Relaxed surfaces of YbBe8As2P4 (Immm)

Miller indices refer to the conventional cell with roughly a = 3.6 Å, b = 3.6 Å, c = 32.9 Å. A slab's termination, or an adsorbate's site, needn't be the most stable one. Unless it was free, the lattice is the bulk crystal's, which may come from another functional.

A (001) slab (2 As, 8 Be, 4 P and 1 Yb atoms), relaxed in r2SCAN with the first 6 atoms held:
15
Lattice="3.6162 0 0 0 3.6201 0 0 0 30.0031" pbc="T T F"
P 0 0 12.047
Be 1.808 0 13.33
P 1.808 1.81 14.604
Be 0 1.81 15.792
Be 1.808 0 15.968
P 0 0 17.156
Yb 0 0 7.808
As 1.808 1.81 9.36
Be 1.808 0 10.745
Be 0 1.81 10.825
Be 0 1.81 18.459
P 1.808 1.81 19.714
Be 1.808 0 20.996
Be 0 1.81 21.061
As 0 0 22.531
